Relaxed structures from a DFT study of interstitial H in amorphous In-Ga oxide (In:Ga = 1:1)

They can include metastable forms and reference structures, such as a clean host or a free molecule. Learned potentials proposed many of the starting structures, and made any amorphous part.

A periodic cell (Ga36HIn36O108, charge +1), relaxed in r2SCAN:
181
Lattice="13.1634 0 0 0 13.1634 0 0 0 13.1634" pbc="T T T"
In 8.689 6.766 0.142
O 11.776 10.684 0.343
O 11.771 3.142 0.407
In 0.689 10.119 0.471
Ga 8.558 12.186 0.508
Ga 2.12 0.435 0.597
O 7.49 5.136 0.648
O 2.594 9.18 0.709
O 6.701 12.576 0.735
O 10.31 5.518 0.894
O 10.344 8.134 0.892
O 10.17 0.076 1.053
O 1.494 12.002 1.095
O 3.882 0.753 1.17
O 1.15 1.872 1.243
O 6.123 2.704 1.186
O 9.306 2.808 1.393
Ga 5.515 5.425 1.467
Ga 4.392 2.448 1.731
O 3.942 4.273 1.744
In 2.752 7.298 1.691
Ga 5.947 8.566 1.697
In 4.872 12.036 1.704
Ga 10.812 3.81 1.949
O 4.82 7.136 1.885
O 7.616 7.731 1.898
O 9.089 11.102 1.905
Ga 11.111 6.755 2.164
In 11.235 11.568 2.25
Ga 9.722 1.102 2.526
O 1.757 5.692 2.547
In 9.082 9.2 2.509
O 5.647 10.186 2.527
O 0.312 10.163 2.621
In 7.612 3.356 2.685
O 7.945 1.219 2.858
O 11.802 5.1 2.888
O 12.784 12.751 2.907
O 6.538 5.207 3.041
Ga 1.254 11.82 3.008
In 0.138 1.599 3.073
O 11.174 2.245 3.1
O 3.199 11.488 3.081
Ga 2.681 4.141 3.174
O 12.629 7.461 3.246
O 9.753 7.349 3.412
O 3.848 2.343 3.491
Ga 8 6.312 3.483
Ga 0.247 5.671 3.565
O 2.457 8.338 3.567
O 0.982 3.477 3.726
O 9.112 4.75 3.742
O 5.504 12.657 3.819
Ga 0.656 8.881 3.909
O 10.682 10.081 3.85
O 10.211 12.961 3.914
O 7.702 9.539 4.147
Ga 3.239 9.958 4.099
O 1.726 0.244 4.237
Ga 6.302 10.837 4.236
In 3.747 0.386 4.556
O 6.591 2.805 4.566
In 7.169 0.692 4.677
O 3.587 4.651 4.701
Ga 4.87 3.343 5.013
In 10.98 8.275 4.99
O 1.609 10.384 4.951
In 10.825 1.447 5.163
O 12.825 1.517 5.223
O 7.528 7.053 5.18
O 4.771 9.949 5.156
In 9.582 11.395 5.2
O 7.55 11.851 5.262
Ga 9.929 4.943 5.443
O 0.782 5.583 5.38
O 8.914 1.769 5.69
O 12.962 8.553 5.679
In 0.315 3.474 5.807
Ga 8.014 8.752 5.766
O 11.164 3.591 5.937
O 11.009 6.406 5.934
Ga 1.064 0.412 6.037
O 4.438 1.802 5.962
O 4.771 6.919 6.219
In 2.959 5.798 6.273
O 9.642 9.423 6.329
O 5.683 4.407 6.513
O 8.412 4.937 6.532
Ga 6.717 5.992 6.482
Ga 4.974 8.675 6.496
O 13.063 12.292 6.597
In 7.431 3.119 6.724
In 0.451 10.297 6.702
O 6.957 0.981 6.809
O 2.871 12.838 6.787
O 1.471 2.067 6.893
O 10.127 12.766 6.877
In 12.888 6.57 6.987
O 6.733 9.085 7.027
Ga 8.86 0.845 7.473
O 1.764 6.945 7.591
In 3.369 1.695 7.696
O 3.117 4.296 7.819
O 13.075 4.399 7.787
O 4.154 9.261 8.05
O 5.541 11.563 8.017
In 11.171 3.428 8.09
In 3.357 11.267 8.105
Ga 6.242 0.063 8.203
O 9.227 2.566 8.198
O 12 10.296 8.202
In 11.803 12.549 8.246
O 6.525 6.366 8.314
O 1.552 10.224 8.453
Ga 6.646 10.185 8.539
In 5.023 4.877 8.631
O 11.787 1.52 8.682
O 12.33 7.438 8.819
O 5.022 1.169 8.949
O 6.749 3.424 8.852
In 10.142 9.764 8.935
O 7.888 0.304 9.029
O 9.449 7.79 9.005
In 1.346 3.628 9.127
O 8.27 10.543 9.224
O 10.404 4.955 9.289
Ga 2.11 6.667 9.348
O 2.436 1.915 9.551
Ga 10.831 6.715 9.599
Ga 4.502 8.367 9.627
O 3.98 6.635 9.659
O 0.234 12.88 9.733
In 0.09 9.334 9.758
In 8.637 3.712 9.898
In 7.671 7.175 9.87
O 6.24 8.878 9.903
O 10.522 11.902 9.875
Ga 5.769 2.41 10.124
O 3.318 12.017 10.083
Ga 12.579 1.288 10.352
O 4.506 3.752 10.38
O 1.788 5.215 10.396
O 1.362 7.862 10.591
In 8.522 12.293 10.556
O 0.076 2.915 10.8
Ga 1.603 12.227 10.753
O 7.832 5.382 10.923
O 11.372 9.46 10.896
O 6.329 11.604 10.852
H 2.616 8.72 10.98
O 3.523 9.171 11.008
Ga 3.147 1.847 11.227
Ga 4.717 12.334 11.288
O 9.994 3.27 11.417
O 6.997 2.828 11.513
O 10.848 6.79 11.49
O 0.646 10.795 11.455
O 4.898 1.058 11.555
In 11.653 11.582 11.643
O 11.715 0.535 11.799
In 3.449 5.008 11.789
O 8.1 8.017 11.789
In 7.108 9.83 11.78
O 2.035 0.475 11.914
O 8.509 0.527 12.23
Ga 6.798 4.55 12.217
In 11.174 4.795 12.164
Ga 0.883 6.81 12.163
O 8.801 10.995 12.227
O 2.703 3.146 12.442
Ga 11.319 8.427 12.463
O 13.159 5.256 12.561
O 5.237 5.355 12.721
In 10.261 1.712 12.775
Ga 3.916 9.693 12.768
In 0.626 3.241 12.864
O 2.535 6.531 12.889
O 4.125 11.516 12.852
In 6.663 1.273 12.966
O 13.077 8.161 13.003
O 5.641 9.107 13.095

A periodic cell (Ga36HIn36O108, charge +1), relaxed in HSE06:
181
Lattice="13.1634 0 0 0 13.1634 0 0 0 13.1634" pbc="T T T"
In 8.668 6.805 0.162
O 11.749 3.155 0.394
O 11.814 10.752 0.369
In 0.686 10.114 0.487
Ga 8.533 12.2 0.514
Ga 2.108 0.449 0.592
O 7.464 5.184 0.597
O 2.582 9.161 0.677
O 6.692 12.626 0.76
O 10.287 5.54 0.894
O 10.352 8.141 0.876
O 10.143 0.103 1.049
O 1.52 11.998 1.078
O 3.862 0.766 1.192
O 1.108 1.868 1.214
O 6.137 2.69 1.219
O 9.299 2.827 1.415
Ga 5.529 5.422 1.452
In 2.766 7.297 1.687
Ga 5.947 8.578 1.687
In 4.862 12.053 1.702
Ga 4.413 2.443 1.77
O 3.958 4.261 1.779
Ga 10.809 3.824 1.945
O 4.832 7.136 1.864
O 7.623 7.765 1.883
O 9.1 11.112 1.891
Ga 11.107 6.771 2.158
In 11.226 11.604 2.251
Ga 9.726 1.12 2.526
In 9.079 9.225 2.516
O 5.637 10.206 2.498
O 1.772 5.709 2.58
O 0.349 10.175 2.64
In 7.612 3.348 2.724
O 11.825 5.119 2.844
O 7.968 1.244 2.912
O 12.801 12.771 2.87
O 6.578 5.208 3.011
Ga 1.266 11.835 2.975
In 0.141 1.607 3.068
O 11.185 2.262 3.091
O 3.195 11.487 3.088
Ga 2.689 4.159 3.195
O 12.629 7.479 3.247
O 9.752 7.367 3.398
O 3.869 2.33 3.522
Ga 8.02 6.311 3.494
O 2.461 8.349 3.542
Ga 0.244 5.704 3.566
O 1.008 3.452 3.73
O 9.127 4.759 3.761
O 10.679 10.101 3.83
O 5.493 12.663 3.831
Ga 0.671 8.892 3.928
O 10.238 12.981 3.917
O 7.653 9.508 4.11
Ga 3.236 9.959 4.104
Ga 6.295 10.837 4.21
O 1.729 0.219 4.254
In 3.744 0.392 4.554
O 6.585 2.797 4.601
In 7.167 0.683 4.694
O 3.577 4.63 4.737
In 10.976 8.289 4.981
O 1.636 10.327 5.009
In 10.824 1.495 5.137
Ga 4.858 3.32 5.055
O 4.78 9.94 5.135
O 12.819 1.517 5.22
O 7.54 7.039 5.187
In 9.607 11.413 5.202
O 7.576 11.84 5.202
O 0.763 5.568 5.375
Ga 9.932 4.951 5.463
O 8.928 1.748 5.714
O 12.94 8.565 5.679
Ga 8.001 8.758 5.733
In 0.344 3.46 5.804
O 11.167 3.596 5.942
O 11.012 6.417 5.922
Ga 1.046 0.394 6.033
O 4.423 1.773 5.989
O 4.768 6.929 6.212
In 2.967 5.814 6.283
O 9.628 9.422 6.255
O 5.689 4.402 6.527
O 8.408 4.916 6.533
Ga 6.728 5.98 6.486
Ga 4.982 8.68 6.485
O 13.063 12.273 6.621
In 7.433 3.103 6.736
In 0.447 10.282 6.726
O 6.971 0.963 6.818
O 2.861 12.8 6.821
O 1.491 2.04 6.872
O 10.117 12.723 6.906
In 12.882 6.56 6.976
O 6.738 9.095 7.012
Ga 8.877 0.832 7.481
O 1.745 6.944 7.579
In 3.356 1.598 7.71
O 3.109 4.357 7.832
O 13.087 4.362 7.778
O 4.154 9.261 8.036
O 5.553 11.556 8.034
In 11.182 3.403 8.082
In 3.359 11.242 8.123
Ga 6.258 0.054 8.218
O 9.235 2.553 8.207
O 11.99 10.282 8.237
O 6.527 6.367 8.307
In 11.791 12.525 8.259
O 1.546 10.21 8.466
Ga 6.669 10.183 8.53
In 5.024 4.886 8.625
O 11.77 1.494 8.681
O 6.756 3.415 8.845
O 12.335 7.414 8.81
O 7.907 0.275 9.028
O 5.036 1.159 8.957
O 9.463 7.801 9.026
In 1.372 3.641 9.121
In 10.161 9.771 9.052
O 10.398 4.942 9.244
O 8.278 10.532 9.249
Ga 2.113 6.667 9.333
O 2.458 1.935 9.545
O 3.976 6.654 9.629
Ga 10.835 6.691 9.572
Ga 4.506 8.374 9.613
O 0.22 12.871 9.749
In 0.098 9.323 9.769
In 8.643 3.718 9.879
In 7.677 7.179 9.853
O 6.245 8.875 9.883
O 10.528 11.889 9.923
Ga 5.76 2.427 10.115
O 3.313 12.011 10.086
Ga 12.568 1.285 10.345
O 4.517 3.78 10.367
O 1.797 5.22 10.388
O 1.36 7.852 10.587
In 8.517 12.291 10.575
O 0.095 2.897 10.777
Ga 1.599 12.219 10.754
O 7.797 5.376 10.863
O 11.389 9.457 10.924
O 6.321 11.602 10.862
H 2.631 8.713 10.976
O 3.53 9.163 11.003
Ga 3.137 1.836 11.229
Ga 4.715 12.337 11.291
O 9.971 3.296 11.424
O 6.97 2.838 11.515
O 10.852 6.77 11.463
O 0.643 10.794 11.459
O 4.883 1.059 11.56
In 11.69 11.604 11.666
O 11.696 0.556 11.795
In 3.43 4.993 11.788
O 8.087 8.011 11.777
In 7.095 9.822 11.765
O 2.037 0.465 11.91
O 8.495 0.541 12.228
Ga 6.781 4.577 12.177
In 11.148 4.806 12.189
Ga 0.883 6.801 12.159
O 8.75 11.003 12.241
O 2.673 3.145 12.419
Ga 11.323 8.373 12.443
O 13.143 5.247 12.528
O 5.206 5.319 12.719
In 10.241 1.726 12.767
In 0.6 3.237 12.836
Ga 3.913 9.698 12.763
O 2.516 6.499 12.906
O 4.138 11.515 12.856
In 6.654 1.297 12.959
O 13.075 8.156 12.997
O 5.636 9.111 13.084

A periodic cell (Ga36HIn36O108, charge -1), relaxed in r2SCAN:
181
Lattice="13.1634 0 0 0 13.1634 0 0 0 13.1634" pbc="T T T"
In 8.695 6.75 0.072
O 11.791 10.698 0.347
O 11.737 3.158 0.428
In 0.724 10.137 0.474
Ga 8.515 12.204 0.511
Ga 2.126 0.474 0.582
O 7.352 5.255 0.565
O 2.625 9.217 0.709
O 6.693 12.664 0.752
O 10.281 5.518 0.87
O 10.337 8.144 0.875
O 10.159 0.078 1.067
O 1.497 12.037 1.089
O 3.863 0.766 1.215
O 1.108 1.873 1.237
O 6.122 2.689 1.291
O 9.272 2.809 1.395
Ga 5.532 5.39 1.47
In 2.763 7.325 1.67
Ga 5.928 8.56 1.673
In 4.871 12.037 1.683
Ga 4.393 2.431 1.822
O 3.924 4.24 1.844
O 4.824 7.114 1.899
O 7.608 7.739 1.901
O 9.075 11.117 1.901
Ga 10.767 3.836 1.954
Ga 11.104 6.772 2.12
In 11.23 11.57 2.246
Ga 9.723 1.101 2.546
In 9.065 9.205 2.478
O 5.67 10.196 2.513
O 1.76 5.742 2.591
O 0.332 10.197 2.636
In 7.604 3.327 2.752
O 11.817 5.132 2.84
O 7.964 1.209 2.924
O 12.773 12.77 2.891
Ga 1.26 11.859 2.988
In 0.115 1.616 3.065
O 11.151 2.265 3.115
O 6.562 5.187 3.051
O 3.202 11.503 3.094
Ga 2.655 4.184 3.216
O 12.611 7.504 3.249
Ga 8.01 6.321 3.434
O 9.754 7.35 3.38
O 3.873 2.285 3.579
Ga 0.228 5.729 3.572
O 2.458 8.36 3.55
O 0.974 3.476 3.721
O 9.149 4.741 3.693
O 10.681 10.084 3.823
O 5.516 12.644 3.834
Ga 0.669 8.912 3.922
O 10.226 12.952 3.929
O 7.728 9.557 4.14
Ga 3.245 9.967 4.103
O 1.72 0.232 4.24
Ga 6.311 10.836 4.228
In 3.75 0.339 4.592
O 6.584 2.792 4.62
In 7.156 0.688 4.73
O 3.538 4.596 4.78
In 10.99 8.268 4.951
O 1.633 10.365 4.994
Ga 4.845 3.296 5.075
O 7.532 7.04 5.138
O 4.786 9.941 5.135
In 10.823 1.436 5.186
O 12.823 1.521 5.222
In 9.578 11.378 5.201
O 7.554 11.846 5.281
Ga 9.932 4.928 5.415
O 0.758 5.595 5.376
O 8.919 1.78 5.716
O 12.953 8.575 5.674
Ga 8.027 8.727 5.741
In 0.327 3.48 5.798
O 11.171 3.59 5.936
O 11.009 6.394 5.887
Ga 1.062 0.409 6.032
O 4.474 1.735 6.021
O 4.777 6.921 6.162
In 2.978 5.802 6.337
O 9.657 9.398 6.295
Ga 6.698 5.975 6.435
O 5.669 4.389 6.544
O 8.407 4.923 6.474
Ga 4.981 8.67 6.49
O 13.051 12.3 6.599
In 0.443 10.304 6.722
In 7.421 3.128 6.783
O 2.864 12.799 6.795
O 6.983 0.975 6.86
O 1.513 2.067 6.85
O 10.127 12.776 6.886
In 12.87 6.576 6.986
O 6.743 9.092 6.979
Ga 8.875 0.862 7.504
O 1.734 6.943 7.606
In 3.375 1.627 7.731
O 13.098 4.39 7.772
O 3.16 4.321 7.867
O 4.152 9.259 8.016
O 5.572 11.556 8.026
In 11.186 3.439 8.094
In 3.384 11.241 8.149
O 9.226 2.598 8.212
O 6.569 6.37 8.245
O 11.99 10.333 8.232
Ga 6.274 0.047 8.26
In 11.792 12.547 8.263
O 1.545 10.248 8.463
Ga 6.683 10.155 8.512
O 11.777 1.521 8.674
In 5.043 4.951 8.747
O 12.22 7.53 8.72
O 6.776 3.499 8.919
O 5.066 1.19 8.965
In 10.152 9.736 8.987
O 7.91 0.366 9.086
In 1.386 3.64 9.111
O 9.385 7.793 9.072
O 8.309 10.627 9.126
O 10.465 4.963 9.298
Ga 2.084 6.728 9.386
O 2.382 1.869 9.536
O 3.938 6.724 9.627
Ga 10.811 6.742 9.596
Ga 4.456 8.473 9.699
In 0.128 9.377 9.793
O 0.213 12.892 9.75
In 7.614 7.059 9.941
O 6.28 8.867 9.85
O 10.528 11.947 9.927
In 8.688 3.686 9.975
O 3.327 12.18 10.034
Ga 5.79 2.433 10.153
Ga 12.567 1.319 10.352
O 4.374 3.618 10.391
O 1.804 5.212 10.379
H 6.071 5.748 10.643
O 1.155 7.775 10.581
In 8.517 12.29 10.576
Ga 1.626 12.285 10.749
O 0.083 2.939 10.773
O 6.331 11.644 10.84
O 3.622 9.499 10.885
O 11.39 9.508 10.914
Ga 3.187 1.928 11.191
O 8.38 5.421 11.171
O 10.171 3.138 11.314
Ga 4.711 12.354 11.299
O 6.996 2.973 11.522
O 10.957 6.839 11.478
O 0.666 10.851 11.472
O 4.935 1.089 11.578
In 11.709 11.625 11.651
In 3.371 5.005 11.803
O 8.056 8.051 11.794
In 7.027 9.83 11.752
O 2.074 0.522 11.907
O 11.787 0.562 11.85
Ga 6.72 4.825 12.013
In 11.122 4.805 12.11
O 8.505 0.568 12.237
Ga 0.817 6.829 12.177
O 8.729 10.998 12.243
O 2.64 3.148 12.459
Ga 11.341 8.469 12.474
O 13.111 5.256 12.563
Ga 3.867 9.704 12.642
In 10.283 1.701 12.8
O 5.092 5.198 12.813
In 0.577 3.243 12.853
O 2.467 6.534 12.908
O 4.127 11.548 12.865
In 6.684 1.383 12.971
O 13.071 8.185 13.085
O 5.597 9.112 13.094

A periodic cell (Ga36HIn36O108, charge -1), relaxed in HSE06:
181
Lattice="13.1634 0 0 0 13.1634 0 0 0 13.1634" pbc="T T T"
In 8.66 6.795 0.076
O 11.708 3.174 0.415
O 11.834 10.775 0.371
O 7.316 5.317 0.493
In 0.722 10.142 0.488
Ga 8.492 12.222 0.518
Ga 2.122 0.494 0.571
O 2.61 9.201 0.673
O 6.685 12.707 0.782
O 10.243 5.545 0.86
O 10.343 8.154 0.853
O 10.134 0.11 1.062
O 1.527 12.041 1.073
O 3.847 0.785 1.236
O 1.056 1.859 1.206
O 6.133 2.684 1.32
O 9.262 2.83 1.422
Ga 5.538 5.394 1.454
In 2.772 7.333 1.67
Ga 5.932 8.575 1.66
In 4.858 12.056 1.683
Ga 4.412 2.429 1.87
Ga 10.76 3.854 1.949
O 3.932 4.23 1.898
O 4.832 7.12 1.874
O 7.618 7.772 1.875
O 9.089 11.13 1.884
Ga 11.089 6.794 2.104
In 11.224 11.609 2.245
Ga 9.727 1.123 2.543
In 9.061 9.233 2.482
O 5.662 10.217 2.482
O 1.761 5.77 2.623
O 0.371 10.211 2.652
In 7.603 3.323 2.79
O 11.831 5.161 2.782
O 12.79 12.785 2.865
O 7.985 1.234 2.972
O 6.606 5.196 3.008
Ga 1.277 11.876 2.958
In 0.12 1.619 3.059
O 11.163 2.285 3.104
O 3.203 11.499 3.098
Ga 2.649 4.221 3.244
O 12.599 7.531 3.249
Ga 8.032 6.326 3.447
O 9.75 7.373 3.363
O 2.463 8.374 3.528
O 3.919 2.257 3.622
Ga 0.208 5.774 3.57
O 1.005 3.441 3.72
O 9.161 4.753 3.716
O 10.679 10.108 3.799
Ga 0.684 8.928 3.939
O 5.508 12.645 3.857
O 10.253 12.979 3.93
O 7.674 9.519 4.101
Ga 3.245 9.97 4.108
Ga 6.308 10.837 4.201
O 1.73 0.207 4.254
In 3.752 0.339 4.617
In 7.157 0.678 4.743
O 6.588 2.789 4.655
O 3.522 4.572 4.825
In 10.991 8.286 4.935
O 1.662 10.316 5.047
Ga 4.838 3.271 5.114
O 4.799 9.93 5.113
In 10.822 1.494 5.154
O 12.817 1.521 5.218
O 7.556 7.024 5.154
In 9.611 11.403 5.202
O 7.588 11.834 5.218
Ga 9.93 4.944 5.441
O 0.712 5.569 5.359
O 8.936 1.756 5.743
O 12.938 8.589 5.672
Ga 8.021 8.736 5.709
In 0.357 3.466 5.79
O 11.168 3.599 5.942
O 11.007 6.413 5.875
Ga 1.047 0.395 6.024
O 4.471 1.714 6.06
O 4.807 6.932 6.166
O 9.65 9.407 6.218
In 3.044 5.797 6.382
O 8.402 4.902 6.487
Ga 6.709 5.967 6.454
Ga 5 8.683 6.48
O 5.674 4.39 6.558
O 13.06 12.283 6.625
In 0.445 10.289 6.743
O 1.535 2.041 6.82
In 7.416 3.114 6.793
O 2.869 12.769 6.815
O 6.996 0.96 6.863
O 10.117 12.73 6.918
In 12.874 6.56 6.962
O 6.76 9.099 6.971
Ga 8.891 0.849 7.51
O 1.735 6.906 7.586
In 3.36 1.558 7.75
O 13.113 4.344 7.765
O 3.186 4.347 7.909
O 4.158 9.265 7.999
O 5.589 11.546 8.029
In 11.191 3.417 8.084
O 9.224 2.587 8.223
In 3.389 11.225 8.158
Ga 6.284 0.037 8.264
O 6.59 6.357 8.264
O 11.994 10.318 8.27
In 11.785 12.527 8.274
O 1.551 10.231 8.47
Ga 6.705 10.154 8.507
O 11.754 1.497 8.673
O 12.263 7.479 8.712
In 5.061 4.947 8.797
O 6.76 3.471 8.919
O 5.068 1.161 8.976
O 7.924 0.332 9.078
In 1.402 3.648 9.115
O 9.435 7.817 9.067
In 10.175 9.764 9.097
O 10.452 4.952 9.245
O 8.315 10.604 9.172
Ga 2.082 6.724 9.373
O 2.365 1.867 9.527
O 3.931 6.746 9.582
Ga 10.834 6.716 9.557
Ga 4.46 8.479 9.681
O 6.284 8.859 9.832
In 0.152 9.382 9.812
O 0.194 12.884 9.772
In 8.679 3.707 9.949
In 7.657 7.099 9.899
O 10.531 11.925 9.966
O 3.323 12.167 10.032
Ga 5.78 2.414 10.158
Ga 12.555 1.319 10.343
O 4.34 3.56 10.416
O 1.821 5.213 10.378
H 5.96 5.654 10.61
O 1.157 7.765 10.577
In 8.509 12.293 10.594
Ga 1.628 12.291 10.749
O 0.075 2.933 10.758
O 6.321 11.64 10.84
O 3.644 9.495 10.881
O 11.416 9.507 10.943
O 8.301 5.442 11.082
Ga 3.189 1.942 11.18
O 10.119 3.192 11.343
Ga 4.706 12.355 11.299
O 10.952 6.816 11.444
O 6.977 2.969 11.52
O 0.671 10.858 11.473
O 4.932 1.078 11.588
In 7.014 9.831 11.735
In 11.742 11.65 11.671
O 11.75 0.586 11.835
In 3.339 4.977 11.83
O 8.068 8.067 11.763
O 2.094 0.518 11.899
Ga 6.676 4.826 11.97
In 11.107 4.82 12.139
O 8.485 0.581 12.239
Ga 0.821 6.826 12.177
O 8.681 11.013 12.256
Ga 11.344 8.412 12.446
O 2.592 3.137 12.454
O 13.102 5.253 12.54
Ga 3.871 9.709 12.637
In 10.253 1.721 12.789
In 0.542 3.235 12.834
O 5.055 5.119 12.827
O 2.452 6.512 12.929
O 4.146 11.545 12.87
In 6.666 1.402 12.973
O 13.068 8.186 13.072
O 5.599 9.109 13.078

A periodic cell (Ga36HIn36O108, charge +1), relaxed in r2SCAN:
181
Lattice="13.1634 0 0 0 13.1634 0 0 0 13.1634" pbc="T T T"
In 8.674 6.745 0.153
O 11.781 3.134 0.406
O 11.772 10.688 0.354
In 0.684 10.112 0.461
Ga 8.557 12.173 0.504
Ga 2.114 0.431 0.621
O 7.509 5.098 0.684
O 2.587 9.197 0.712
O 6.7 12.553 0.736
O 10.321 5.51 0.89
O 10.322 8.124 0.899
O 10.176 0.068 1.054
O 1.442 12.011 1.103
O 3.869 0.75 1.198
O 6.108 2.695 1.165
O 1.153 1.878 1.269
O 9.317 2.798 1.389
Ga 5.493 5.44 1.493
Ga 4.373 2.463 1.706
O 3.927 4.291 1.735
In 2.74 7.321 1.688
Ga 5.919 8.575 1.7
In 4.86 12.007 1.685
Ga 10.821 3.8 1.944
O 4.801 7.144 1.917
O 7.591 7.727 1.92
O 9.096 11.095 1.906
Ga 11.103 6.742 2.166
In 11.24 11.566 2.26
Ga 9.717 1.101 2.522
In 9.069 9.195 2.508
O 1.757 5.71 2.563
O 0.285 10.156 2.611
O 5.647 10.187 2.561
In 7.605 3.364 2.658
O 7.939 1.226 2.85
O 11.792 5.09 2.905
Ga 1.241 11.807 3.021
O 12.778 12.744 2.969
In 0.143 1.6 3.093
O 11.178 2.236 3.103
O 6.514 5.205 3.058
O 3.181 11.492 3.076
Ga 2.685 4.158 3.184
O 12.62 7.448 3.244
O 9.744 7.347 3.41
O 3.839 2.382 3.475
Ga 7.979 6.314 3.483
Ga 0.245 5.654 3.576
O 2.445 8.352 3.582
O 0.971 3.504 3.741
O 9.099 4.756 3.728
O 5.498 12.669 3.81
Ga 0.639 8.868 3.881
O 10.678 10.079 3.871
O 10.196 12.957 3.913
Ga 3.225 9.974 4.107
O 7.734 9.581 4.178
O 1.733 0.266 4.259
Ga 6.291 10.852 4.254
In 3.755 0.434 4.503
O 6.59 2.816 4.558
In 7.163 0.713 4.673
O 3.582 4.672 4.714
O 1.572 10.418 4.933
Ga 4.88 3.376 5.017
In 10.961 8.257 4.984
In 10.829 1.437 5.161
O 12.831 1.526 5.245
O 7.518 7.068 5.179
O 4.749 9.971 5.177
In 9.547 11.393 5.189
O 7.527 11.877 5.283
Ga 9.933 4.939 5.421
O 0.788 5.605 5.403
O 8.92 1.778 5.682
O 12.946 8.552 5.662
In 0.308 3.492 5.821
Ga 8.014 8.756 5.785
O 4.428 1.822 5.946
O 11.172 3.595 5.934
O 11.015 6.396 5.924
Ga 1.086 0.444 6.057
O 4.76 6.936 6.239
In 2.951 5.824 6.289
O 9.65 9.421 6.363
O 5.689 4.418 6.516
O 8.422 4.943 6.513
Ga 6.732 5.994 6.485
Ga 4.959 8.689 6.516
In 0.322 10.337 6.612
In 7.435 3.132 6.73
O 13.083 12.333 6.653
O 6.965 1 6.812
O 2.863 12.865 6.821
O 1.476 2.101 6.916
O 10.137 12.775 6.873
In 12.887 6.577 7.008
O 6.718 9.098 7.023
Ga 8.87 0.861 7.468
O 1.774 7.005 7.636
In 3.388 1.743 7.699
O 3.128 4.326 7.828
O 13.074 4.425 7.807
O 4.095 9.294 8.047
O 5.592 11.582 8.015
In 11.163 3.449 8.088
H 2.145 9.207 8.118
In 3.461 11.358 8.109
Ga 6.275 0.091 8.221
O 9.228 2.583 8.188
O 6.558 6.349 8.311
O 1.605 10.002 8.307
O 12.062 10.328 8.255
In 11.785 12.593 8.278
Ga 6.681 10.187 8.542
O 11.783 1.551 8.703
In 5.028 4.919 8.653
O 12.211 7.508 8.754
O 5.033 1.187 8.941
O 6.754 3.434 8.857
In 10.149 9.752 8.88
O 7.912 0.344 9.046
O 9.398 7.806 9.024
In 1.35 3.635 9.138
O 8.313 10.614 9.134
O 10.384 4.962 9.29
Ga 2.158 6.668 9.401
O 2.466 1.946 9.563
Ga 10.779 6.723 9.596
O 4.018 6.709 9.668
Ga 4.462 8.479 9.734
O 0.266 12.917 9.7
In 0.023 9.272 9.841
In 8.631 3.709 9.909
In 7.636 7.167 9.904
O 6.278 8.885 9.874
O 10.527 11.91 9.882
O 3.276 12.136 10.038
Ga 5.768 2.425 10.129
Ga 12.591 1.302 10.365
O 4.544 3.793 10.402
O 1.863 5.18 10.408
O 1.215 7.759 10.556
In 8.515 12.282 10.552
O 0.091 2.925 10.816
O 6.325 11.607 10.838
Ga 1.581 12.252 10.78
O 3.613 9.501 10.904
O 11.313 9.456 10.916
O 7.834 5.373 10.959
Ga 3.15 1.826 11.244
Ga 4.689 12.287 11.286
O 10.008 3.26 11.409
O 0.599 10.805 11.413
O 4.89 1.034 11.55
O 7 2.813 11.523
O 10.835 6.78 11.486
In 11.611 11.579 11.664
O 11.728 0.532 11.801
In 3.466 4.998 11.835
O 8.056 8.009 11.826
In 7.053 9.826 11.802
O 1.999 0.49 11.938
O 8.511 0.513 12.236
In 11.187 4.787 12.158
Ga 0.88 6.821 12.166
O 8.778 10.977 12.22
Ga 6.801 4.526 12.25
O 2.731 3.124 12.476
Ga 11.291 8.408 12.473
O 0.005 5.254 12.567
O 5.259 5.376 12.749
Ga 3.851 9.683 12.667
In 10.262 1.705 12.773
In 0.643 3.246 12.88
O 2.529 6.529 12.902
O 4.086 11.535 12.869
In 6.646 1.243 12.957
O 13.054 8.165 13.01
O 5.597 9.134 13.124
